Relaxed structures from a DFT study of these cases:
- bulk polar (Pca21) Hf0.5Zr0.5O2; ordered alloy, stress-free
- bulk cubic perovskite LaNiO3; stress-free
- a shorted capacitor of polar (Pca21) Hf0.5Zr0.5O2 (001) between LaO-ended LaNiO3(001) electrodes; 8 cation planes thick, ordered alloy, cubic perovskite LaNiO3 strained to fit the film, abrupt single-domain model

They can include metastable forms, forms that only their symmetry keeps from distorting, and reference structures, such as a clean host or a free molecule. Many lattices were held, and may come from another functional. Learned potentials proposed many of the starting structures, and made any amorphous part.

A periodic stack of film and electrode (8 Hf, 8 La, 6 Ni, 52 O and 8 Zr atoms), relaxed in r2SCAN+rVV10 with its third lattice vector free:
82
Lattice="0.0015 5.0351 0 -5.2453 0 0 -1.9956 0.0572 35.303" pbc="T T T"
Zr -2.811 2.674 0.06
O -2 0.824 0.464
O -4.611 1.547 0.631
O -1.27 3.566 1.264
O -3.927 3.976 1.263
Hf -5.108 2.591 2.464
Zr -2.489 4.966 2.463
O -3.328 1.655 3.13
O -0.731 0.912 3.182
O -1.418 3.592 3.752
O -4.054 3.984 3.752
Zr -2.815 2.613 5.008
Hf -5.447 4.938 5
O -1.963 0.888 5.694
O -4.589 1.609 5.705
O -1.247 3.577 6.277
O -3.891 3.973 6.277
Hf -5.106 2.61 7.53
Zr -2.486 4.955 7.538
O -3.349 1.634 8.225
O -0.719 0.916 8.251
O -1.416 3.583 8.803
O -4.06 3.977 8.805
Zr -2.819 2.601 10.069
Hf -5.443 4.941 10.063
O -1.958 0.886 10.759
O -4.586 1.6 10.785
O -1.245 3.576 11.334
O -3.888 3.969 11.334
Hf -5.109 2.61 12.594
Zr -2.487 4.953 12.601
O -5.969 0.92 13.323
O -3.353 1.629 13.295
O -1.422 3.585 13.863
O -4.066 3.975 13.866
Zr -2.828 2.602 15.132
Hf -5.454 4.935 15.131
O -1.953 0.891 15.842
O -4.575 1.585 15.882
O -1.278 3.551 16.398
O -3.924 3.984 16.399
Hf -5.061 2.631 17.685
Zr -2.443 4.932 17.689
O -1.129 1.295 18.544
O -3.759 1.241 18.564
O -3.75 3.728 18.913
O -1.114 3.827 18.908
La -5.044 0.076 20.303
La -2.418 2.453 20.298
O -6.392 3.599 21.926
O -3.775 3.952 21.915
Ni -4.915 2.531 22.195
Ni -2.291 5.025 22.166
O -3.428 1.435 22.333
O -6.05 1.083 22.372
La -2.163 2.462 24.283
La -4.784 5.071 24.3
O -4.858 2.612 24.361
O -2.253 4.908 24.351
O -5.923 0.993 26.217
O -3.307 1.51 26.206
Ni -4.87 2.528 26.293
Ni -2.247 5.003 26.291
O -6.456 3.476 26.354
O -3.841 4.047 26.373
O -2.246 5.028 28.193
O -4.871 2.531 28.342
La -2.319 2.504 28.295
La -4.938 5.024 28.338
O -3.787 0.954 30.237
O -6.433 1.488 30.175
Ni -4.856 2.456 30.338
Ni -2.216 5.031 30.287
O -3.297 3.534 30.413
O -5.922 4.02 30.514
O -4.839 2.282 32.196
La -2.109 2.612 32.312
La -4.681 4.921 32.411
O -2.316 0.572 33.179
O -3.484 3.539 34.067
O -6.062 3.751 34.059
Hf -2.189 4.891 35.148
